Relaxed structures from a DFT study of the reaction H2O(g) → OH* + H* (dissociative adsorption) at the two atoms of one dimer (bare Si and bare Si) on clean Si(001)-2×1

They can include metastable forms and reference structures, such as a clean host or a free molecule. Learned potentials proposed many of the starting structures, and made any amorphous part.

A slab (H34OSi112), relaxed in r2SCAN+rVV10 with the first 64 atoms held:
147
Lattice="15.3748 0 0 0 15.3748 0 0 0 25" pbc="T T F"
H 1.922 0.789 6
H 5.766 0.789 6
H 9.609 0.789 6
H 13.453 0.789 6
H 1.922 3.055 6
H 5.766 3.055 6
H 9.609 3.055 6
H 13.453 3.055 6
H 1.922 4.633 6
H 5.766 4.633 6
H 9.609 4.633 6
H 13.453 4.633 6
H 1.922 6.899 6
H 5.766 6.899 6
H 9.609 6.899 6
H 13.453 6.899 6
H 1.922 8.476 6
H 5.766 8.476 6
H 9.609 8.476 6
H 13.453 8.476 6
H 1.922 10.742 6
H 5.766 10.742 6
H 9.609 10.742 6
H 13.453 10.742 6
H 1.922 12.32 6
H 5.766 12.32 6
H 9.609 12.32 6
H 13.453 12.32 6
H 1.922 14.586 6
H 5.766 14.586 6
H 9.609 14.586 6
H 13.453 14.586 6
Si 1.922 1.922 6.968
Si 5.766 1.922 6.968
Si 9.609 1.922 6.968
Si 13.453 1.922 6.968
Si 1.922 5.766 6.968
Si 5.766 5.766 6.968
Si 9.609 5.766 6.968
Si 13.453 5.766 6.968
Si 1.922 9.609 6.968
Si 5.766 9.609 6.968
Si 9.609 9.609 6.968
Si 13.453 9.609 6.968
Si 1.922 13.453 6.968
Si 5.766 13.453 6.968
Si 9.609 13.453 6.968
Si 13.453 13.453 6.968
Si 0 1.922 8.327
Si 3.844 1.922 8.327
Si 7.687 1.922 8.327
Si 11.531 1.922 8.327
Si 0 5.766 8.327
Si 3.844 5.766 8.327
Si 7.687 5.766 8.327
Si 11.531 5.766 8.327
Si 0 9.609 8.327
Si 3.844 9.609 8.327
Si 7.687 9.609 8.327
Si 11.531 9.609 8.327
Si 0 13.453 8.327
Si 3.844 13.453 8.327
Si 7.687 13.453 8.327
Si 11.531 13.453 8.327
Si 3.864 0 9.686
Si 7.629 0.002 9.686
Si 11.547 0.001 9.686
Si 15.31 0.001 9.683
Si 3.908 3.844 9.683
Si 7.663 3.84 9.68
Si 11.59 3.843 9.68
Si 15.359 3.842 9.683
Si 3.863 7.688 9.684
Si 7.62 7.69 9.679
Si 11.544 7.688 9.682
Si 15.31 7.689 9.678
Si 3.912 11.53 9.686
Si 7.675 11.53 9.69
Si 11.59 11.53 9.684
Si 15.359 11.531 9.687
Si 1.892 0 10.939
Si 1.953 3.843 10.94
Si 9.628 3.836 10.929
Si 1.891 7.688 10.932
Si 9.573 7.695 10.935
Si 1.956 11.531 10.942
Si 9.584 0.003 10.951
Si 9.64 11.523 10.954
Si 5.742 -0.001 11.145
Si 13.423 0.002 11.143
Si 5.792 3.847 11.146
Si 13.48 3.839 11.133
Si 5.737 7.688 11.144
Si 13.425 7.692 11.132
Si 13.479 11.533 11.141
Si 5.798 11.524 11.151
Si 9.587 5.759 12.229
Si 1.924 1.922 12.267
Si 9.618 1.929 12.279
Si 1.919 5.769 12.262
Si 1.925 9.605 12.263
Si 9.618 9.603 12.283
Si 1.924 13.454 12.269
Si 9.614 13.453 12.271
Si 13.446 5.764 12.525
Si 13.445 9.611 12.547
Si 5.772 1.923 12.554
Si 13.451 1.924 12.553
Si 5.77 5.77 12.555
Si 5.781 9.6 12.567
Si 5.775 13.451 12.554
Si 13.451 13.455 12.55
Si 11.387 5.686 13.711
Si 0.106 1.812 13.801
Si 7.801 1.818 13.814
Si 3.74 2.031 13.802
Si 11.433 2.049 13.824
Si 3.73 5.668 13.804
Si 0.094 5.869 13.785
Si 7.804 5.888 13.801
Si 0.102 9.504 13.787
Si 7.813 9.476 13.83
Si 3.736 9.707 13.808
Si 11.418 9.695 13.804
Si 3.743 13.349 13.803
Si 11.427 13.352 13.808
Si 7.805 13.549 13.807
Si 0.105 13.561 13.802
Si 2.857 0.002 14.537
Si 10.542 0.011 14.544
Si 0.986 3.844 14.528
Si 8.679 3.859 14.526
Si 0.986 11.531 14.532
Si 8.691 11.513 14.536
Si 2.835 7.688 14.561
Si 10.67 7.673 14.744
Si 10.911 3.903 15.236
Si 0.632 0 15.261
Si 3.207 3.848 15.256
Si 0.586 7.686 15.257
Si 8.339 7.668 15.309
Si 3.208 11.531 15.251
Si 10.911 11.527 15.253
Si 8.321 15.371 15.262
H 12.525 7.687 16.424
O 11.576 7.482 16.48
H 11.504 6.552 16.766

A slab (H34OSi112), relaxed in r2SCAN+rVV10 with the first 64 atoms held:
147
Lattice="15.3748 0 0 0 15.3748 0 0 0 25" pbc="T T F"
H 1.922 0.789 6
H 5.766 0.789 6
H 9.609 0.789 6
H 13.453 0.789 6
H 1.922 3.055 6
H 5.766 3.055 6
H 9.609 3.055 6
H 13.453 3.055 6
H 1.922 4.633 6
H 5.766 4.633 6
H 9.609 4.633 6
H 13.453 4.633 6
H 1.922 6.899 6
H 5.766 6.899 6
H 9.609 6.899 6
H 13.453 6.899 6
H 1.922 8.476 6
H 5.766 8.476 6
H 9.609 8.476 6
H 13.453 8.476 6
H 1.922 10.742 6
H 5.766 10.742 6
H 9.609 10.742 6
H 13.453 10.742 6
H 1.922 12.32 6
H 5.766 12.32 6
H 9.609 12.32 6
H 13.453 12.32 6
H 1.922 14.586 6
H 5.766 14.586 6
H 9.609 14.586 6
H 13.453 14.586 6
Si 1.922 1.922 6.968
Si 5.766 1.922 6.968
Si 9.609 1.922 6.968
Si 13.453 1.922 6.968
Si 1.922 5.766 6.968
Si 5.766 5.766 6.968
Si 9.609 5.766 6.968
Si 13.453 5.766 6.968
Si 1.922 9.609 6.968
Si 5.766 9.609 6.968
Si 9.609 9.609 6.968
Si 13.453 9.609 6.968
Si 1.922 13.453 6.968
Si 5.766 13.453 6.968
Si 9.609 13.453 6.968
Si 13.453 13.453 6.968
Si 0 1.922 8.327
Si 3.844 1.922 8.327
Si 7.687 1.922 8.327
Si 11.531 1.922 8.327
Si 0 5.766 8.327
Si 3.844 5.766 8.327
Si 7.687 5.766 8.327
Si 11.531 5.766 8.327
Si 0 9.609 8.327
Si 3.844 9.609 8.327
Si 7.687 9.609 8.327
Si 11.531 9.609 8.327
Si 0 13.453 8.327
Si 3.844 13.453 8.327
Si 7.687 13.453 8.327
Si 11.531 13.453 8.327
Si 3.863 0 9.686
Si 7.63 0.002 9.687
Si 11.548 0.001 9.687
Si 15.311 0.001 9.684
Si 3.907 3.843 9.681
Si 7.662 3.839 9.677
Si 11.591 3.843 9.68
Si 15.359 3.842 9.682
Si 3.859 7.688 9.685
Si 7.62 7.69 9.679
Si 11.546 7.688 9.684
Si 15.31 7.689 9.679
Si 3.911 11.531 9.682
Si 7.678 11.53 9.69
Si 11.592 11.53 9.686
Si 15.357 11.53 9.689
Si 1.892 -0.001 10.94
Si 1.953 3.844 10.938
Si 9.627 3.835 10.926
Si 1.888 7.688 10.939
Si 9.573 7.697 10.935
Si 1.956 11.531 10.939
Si 9.585 0.003 10.953
Si 9.644 11.52 10.957
Si 5.741 0 11.144
Si 13.424 0 11.146
Si 5.791 3.843 11.139
Si 13.482 3.841 11.135
Si 5.735 7.689 11.14
Si 13.426 7.694 11.137
Si 5.798 11.531 11.142
Si 13.478 11.528 11.148
Si 9.584 5.758 12.224
Si 1.925 1.923 12.265
Si 9.621 1.931 12.279
Si 1.918 5.766 12.265
Si 1.924 9.609 12.267
Si 9.626 9.6 12.29
Si 1.924 13.452 12.268
Si 9.617 13.453 12.273
Si 5.764 5.765 12.543
Si 13.455 5.766 12.529
Si 5.77 1.924 12.552
Si 13.455 1.925 12.553
Si 5.773 9.609 12.551
Si 13.446 9.607 12.563
Si 5.772 13.453 12.552
Si 13.453 13.453 12.554
Si 11.389 5.682 13.7
Si 0.11 1.815 13.802
Si 7.8 1.822 13.81
Si 3.74 2.032 13.802
Si 11.437 2.046 13.826
Si 3.736 5.661 13.797
Si 0.1 5.873 13.799
Si 7.792 5.885 13.79
Si 0.107 9.501 13.801
Si 7.798 9.495 13.809
Si 3.742 9.717 13.801
Si 11.418 9.682 13.828
Si 3.742 13.345 13.802
Si 11.428 13.35 13.814
Si 0.109 13.557 13.804
Si 7.801 13.558 13.804
Si 2.858 0.001 14.531
Si 0.992 3.846 14.532
Si 8.674 3.863 14.525
Si 2.854 7.689 14.536
Si 0.994 11.528 14.537
Si 8.682 11.523 14.532
Si 10.546 0.009 14.552
Si 10.648 7.653 14.741
Si 10.909 3.905 15.23
Si 0.636 -0.001 15.256
Si 8.32 0.002 15.259
Si 3.215 3.848 15.258
Si 0.628 7.686 15.259
Si 8.317 7.683 15.267
Si 3.219 11.531 15.26
Si 10.898 11.525 15.254
O 11.353 7.295 16.529
H 11.484 6.323 16.59
H 10.665 7.523 17.178
